Relaxed crystal structures

LiMnTiO4 (C2/c), relaxed in r2SCAN+U:
{"group": "C2/c", "cell": {"a": 8.195, "b": 8.23, "c": 5.969, "beta": 132.53}, "sites": [["Li", "4e", 0, 0.3745, 0.25], ["Mn", "4c", 0.25, 0.25, 0], ["Ti", "4a", 0, 0, 0], ["O", "8f", 0.0187, 0.2339, 0.0021], ["O", "8f", 0.2189, 0.0112, 0.9566]]}

Ti2VO5 (C2/c), relaxed in r2SCAN+U:
{"group": "C2/c", "cell": {"a": 10.082, "b": 5.119, "c": 7.095, "beta": 110.76}, "sites": [["Ti", "8f", 0.1321, 0.4853, 0.2159], ["V", "4a", 0, 0, 0], ["O", "4e", 0, 0.2132, 0.25], ["O", "8f", 0.0845, 0.3533, 0.9427], ["O", "8f", 0.1953, 0.1714, 0.6639]]}

Li3Ti2V3O10 (P-1), relaxed in r2SCAN+U:
{"group": "P-1", "cell": {"a": 5.04, "b": 5.157, "c": 7.712, "alpha": 73.01, "beta": 73.44, "gamma": 78.7}, "sites": [["Li", "1a", 0, 0, 0], ["Li", "2i", 0.4835, 0.7159, 0.1], ["Ti", "2i", 0.0133, 0.3839, 0.1922], ["V", "1h", 0.5, 0.5, 0.5], ["V", "2i", 0.0215, 0.1918, 0.6037], ["O", "2i", 0.1941, 0.0358, 0.1696], ["O", "2i", 0.2186, 0.817, 0.5601], ["O", "2i", 0.2184, 0.6088, 0.9752], ["O", "2i", 0.2262, 0.4489, 0.3578], ["O", "2i", 0.2591, 0.2927, 0.7296]]}

FeTiTaO6 (P42nm), relaxed in r2SCAN+U:
{"group": "P4_2nm", "cell": {"a": 4.654, "c": 9.057}, "sites": [["Fe", "2a", 0, 0, 0], ["Ti", "2a", 0, 0, 0.3319], ["Ta", "2a", 0, 0, 0.6661], ["O", "4c", 0.1928, 0.1928, 0.4977], ["O", "4c", 0.1971, 0.1971, 0.1698], ["O", "4c", 0.2004, 0.2004, 0.8282]]}

FeTiSbO6 (P42nm), relaxed in r2SCAN+U:
{"group": "P4_2nm", "cell": {"a": 4.633, "c": 9.134}, "sites": [["Fe", "2a", 0, 0, 0], ["Ti", "2a", 0, 0, 0.3304], ["Sb", "2a", 0, 0, 0.6666], ["O", "4c", 0.1919, 0.1919, 0.4989], ["O", "4c", 0.1963, 0.1963, 0.171], ["O", "4c", 0.1983, 0.1983, 0.8299]]}

LiMnTiO4 (P4322), relaxed in r2SCAN+U:
{"group": "P4_322", "cell": {"a": 5.81, "c": 8.791}, "sites": [["Li", "4c", 0.2452, 0.2452, 0.625], ["Mn", "4a", 0, 0.2524, 0], ["Ti", "4b", 0.5, 0.2408, 0], ["O", "8d", 0.9665, 0.2496, 0.7493], ["O", "8d", 0.5212, 0.2497, 0.7703]]}
